Relaxed structures: P42/mnm MnO2(100) on R3m CsGeI3(11-20)

4 cells of MnO2(100) on 1 of CsGeI3(11-20), with [001] along [1-10-1]; the film is strained by +4.3% and −3.2% in the plane and −0.7% along its normal. The learned potential PET-MAD placed the film on the substrate, for up to three pairs of terminations. DFT then relaxed up to 6 Å on each side of the interface, with the rest of the substrate held and the rest of the film rigid, and the same atoms of each slab alone.

The interface (6 Cs, 6 Ge, 18 I, 40 Mn and 80 O atoms), relaxed in r2SCAN+rVV10:
150
Lattice="5.9553 0 0 0.2331 8.5009 0 0 0 61.44" pbc="T T F"
I 3.172 2.799 6.951
Ge 3.184 0.594 8.542
I 5.899 0.033 8.627
Cs 0.163 4.217 9.105
I 3.036 1.965 10.922
I 3.145 6.309 10.856
I 6.019 4.215 12.963
Ge 3.276 4.501 12.963
Cs 6.187 8.499 12.963
I 3.126 6.321 15.029
I 3.01 2.07 15.067
Ge 3.16 0.25 17.133
Cs 6.07 4.248 17.133
I 6.135 8.465 17.133
I 3.01 2.07 19.198
I 3.126 6.321 19.236
I 6.019 4.215 21.302
Ge 3.276 4.501 21.302
Cs 6.187 8.499 21.302
I 3.01 2.07 23.406
I 3.126 6.321 23.368
Ge 3.16 0.25 25.472
Cs 6.07 4.248 25.472
I 6.135 8.465 25.472
I 3.103 6.185 27.465
I 3.033 2.022 27.599
I 6.051 4.471 29.679
Ge 3.327 4.785 29.782
Cs 0.064 0.578 29.966
I 3.261 7.07 31.303
O 1.619 0.927 32.831
O 4.637 0.923 32.83
O 4.769 4.847 32.973
O 1.716 4.855 32.968
Mn 3.238 5.629 33.733
Mn 0.151 1.446 33.831
Mn 3.13 1.448 33.816
Mn 0.261 5.545 33.831
O 1.77 6.617 34.512
O 4.765 6.617 34.51
O 1.668 2.373 34.614
O 4.628 2.372 34.615
O 0.106 0.194 35.11
O 3.084 0.18 35.09
O 0.222 4.446 35.221
O 3.201 4.457 35.177
Mn 1.819 7.803 35.926
Mn 4.795 7.803 35.925
Mn 1.716 3.578 35.996
Mn 4.666 3.577 35.996
O 0.202 2.748 36.822
O 3.18 2.753 36.822
O 0.318 6.986 36.762
O 3.297 6.987 36.762
O 1.634 0.621 37.302
O 4.607 0.621 37.302
O 1.751 4.884 37.335
O 4.724 4.883 37.335
Mn 0.151 1.44 38.157
Mn 3.129 1.44 38.157
Mn 0.268 5.69 38.157
Mn 3.245 5.69 38.157
O 1.66 2.223 39.05
O 4.638 2.223 39.05
O 1.776 6.473 39.05
O 4.754 6.473 39.05
O 0.114 0.097 39.438
O 3.091 0.097 39.438
O 0.23 4.348 39.438
O 3.208 4.348 39.438
Mn 1.698 3.566 40.331
Mn 4.676 3.566 40.331
Mn 1.815 7.816 40.331
Mn 4.792 7.816 40.331
O 0.189 2.783 41.227
O 3.167 2.783 41.227
O 0.306 7.034 41.227
O 3.283 7.034 41.227
O 1.619 0.658 41.611
O 4.597 0.658 41.611
O 1.736 4.909 41.611
O 4.713 4.909 41.611
Mn 0.151 1.44 42.507
Mn 3.129 1.44 42.507
Mn 0.268 5.69 42.507
Mn 3.245 5.69 42.507
O 1.66 2.223 43.4
O 4.638 2.223 43.4
O 1.776 6.473 43.4
O 4.754 6.473 43.4
O 0.114 0.097 43.788
O 3.091 0.097 43.788
O 0.23 4.348 43.788
O 3.208 4.348 43.788
Mn 1.698 3.566 44.681
Mn 4.676 3.566 44.681
Mn 1.815 7.816 44.681
Mn 4.792 7.816 44.681
O 0.189 2.783 45.577
O 3.167 2.783 45.577
O 0.306 7.034 45.577
O 3.283 7.034 45.577
O 1.619 0.658 45.962
O 4.597 0.658 45.962
O 1.736 4.909 45.962
O 4.713 4.909 45.962
Mn 0.151 1.44 46.857
Mn 3.129 1.44 46.857
Mn 0.268 5.69 46.857
Mn 3.245 5.69 46.857
O 1.66 2.223 47.751
O 4.638 2.223 47.751
O 1.776 6.473 47.751
O 4.754 6.473 47.751
O 0.114 0.097 48.138
O 3.091 0.097 48.138
O 0.23 4.348 48.138
O 3.208 4.348 48.138
Mn 1.698 3.566 49.032
Mn 4.676 3.566 49.032
Mn 1.815 7.816 49.032
Mn 4.792 7.816 49.032
O 0.186 2.736 49.889
O 3.164 2.736 49.889
O 0.303 6.987 49.889
O 3.28 6.987 49.889
O 1.621 0.607 50.382
O 4.599 0.607 50.382
O 1.738 4.857 50.382
O 4.716 4.857 50.382
Mn 0.149 1.449 51.229
Mn 3.127 1.449 51.229
Mn 0.265 5.699 51.229
Mn 3.243 5.699 51.229
O 1.642 2.347 52.038
O 4.619 2.347 52.038
O 1.758 6.598 52.038
O 4.736 6.598 52.038
O 0.114 0.305 52.668
O 3.092 0.305 52.668
O 0.231 4.555 52.668
O 3.208 4.555 52.668
Mn 1.593 3.474 53.453
Mn 4.571 3.474 53.453
Mn 1.71 7.724 53.453
Mn 4.687 7.724 53.453
O 0.086 2.966 54.406
O 3.064 2.966 54.406
O 0.203 7.217 54.406
O 3.18 7.217 54.406

The strained slab of P42/mnm MnO2(100) alone (40 Mn and 80 O atoms), relaxed in r2SCAN+rVV10:
120
Lattice="5.9553 0 0 0.2331 8.5009 0 0 0 35.84" pbc="T T F"
O 1.667 0.751 7.24
O 4.645 0.751 7.24
O 1.783 5.003 7.24
O 4.761 5.003 7.24
Mn 0.17 1.361 8.134
Mn 3.148 1.361 8.134
Mn 0.286 5.612 8.134
Mn 3.263 5.612 8.134
O 1.675 2.365 8.883
O 4.652 2.365 8.883
O 1.79 6.616 8.883
O 4.768 6.616 8.883
O 0.126 0.183 9.48
O 3.104 0.183 9.479
O 0.242 4.434 9.48
O 3.22 4.434 9.48
Mn 1.721 3.547 10.284
Mn 4.699 3.547 10.284
Mn 1.838 7.797 10.284
Mn 4.815 7.797 10.284
O 0.221 2.724 11.113
O 3.199 2.724 11.113
O 0.338 6.974 11.113
O 3.316 6.974 11.113
O 1.656 0.61 11.644
O 4.633 0.61 11.644
O 1.772 4.86 11.644
O 4.75 4.86 11.644
Mn 0.177 1.421 12.482
Mn 3.154 1.421 12.482
Mn 0.293 5.672 12.482
Mn 3.271 5.672 12.482
O 1.685 2.204 13.376
O 4.663 2.204 13.376
O 1.802 6.455 13.376
O 4.78 6.455 13.376
O 0.139 0.079 13.763
O 3.117 0.079 13.763
O 0.256 4.329 13.763
O 3.233 4.329 13.763
Mn 1.724 3.547 14.657
Mn 4.701 3.547 14.657
Mn 1.84 7.797 14.657
Mn 4.818 7.797 14.657
O 0.215 2.765 15.552
O 3.192 2.765 15.552
O 0.331 7.015 15.552
O 3.309 7.015 15.552
O 1.645 0.64 15.937
O 4.622 0.64 15.937
O 1.761 4.89 15.937
O 4.739 4.89 15.937
Mn 0.177 1.421 16.832
Mn 3.154 1.421 16.832
Mn 0.293 5.672 16.832
Mn 3.271 5.672 16.832
O 1.685 2.204 17.726
O 4.663 2.204 17.726
O 1.802 6.455 17.726
O 4.78 6.455 17.726
O 0.139 0.079 18.113
O 3.117 0.079 18.113
O 0.256 4.329 18.113
O 3.233 4.329 18.113
Mn 1.724 3.547 19.007
Mn 4.701 3.547 19.007
Mn 1.84 7.797 19.007
Mn 4.818 7.797 19.007
O 0.215 2.765 19.902
O 3.192 2.765 19.902
O 0.331 7.015 19.902
O 3.309 7.015 19.902
O 1.645 0.64 20.287
O 4.622 0.64 20.287
O 1.761 4.89 20.287
O 4.739 4.89 20.287
Mn 0.177 1.421 21.183
Mn 3.154 1.421 21.183
Mn 0.293 5.672 21.183
Mn 3.271 5.672 21.183
O 1.685 2.204 22.076
O 4.663 2.204 22.076
O 1.802 6.455 22.076
O 4.78 6.455 22.076
O 0.139 0.079 22.464
O 3.117 0.079 22.464
O 0.256 4.329 22.464
O 3.233 4.329 22.464
Mn 1.724 3.547 23.357
Mn 4.701 3.547 23.357
Mn 1.84 7.797 23.357
Mn 4.818 7.797 23.357
O 0.212 2.718 24.215
O 3.189 2.718 24.215
O 0.328 6.968 24.215
O 3.306 6.968 24.215
O 1.647 0.588 24.707
O 4.625 0.588 24.707
O 1.763 4.838 24.707
O 4.741 4.838 24.707
Mn 0.174 1.43 25.554
Mn 3.152 1.43 25.554
Mn 0.291 5.681 25.554
Mn 3.269 5.681 25.554
O 1.667 2.329 26.363
O 4.645 2.329 26.363
O 1.784 6.579 26.363
O 4.761 6.579 26.363
O 0.14 0.286 26.993
O 3.117 0.286 26.993
O 0.256 4.537 26.993
O 3.234 4.537 26.993
Mn 1.619 3.455 27.779
Mn 4.596 3.455 27.779
Mn 1.735 7.706 27.779
Mn 4.713 7.706 27.779
O 0.112 2.948 28.732
O 3.09 2.948 28.732
O 0.228 7.198 28.732
O 3.206 7.198 28.732
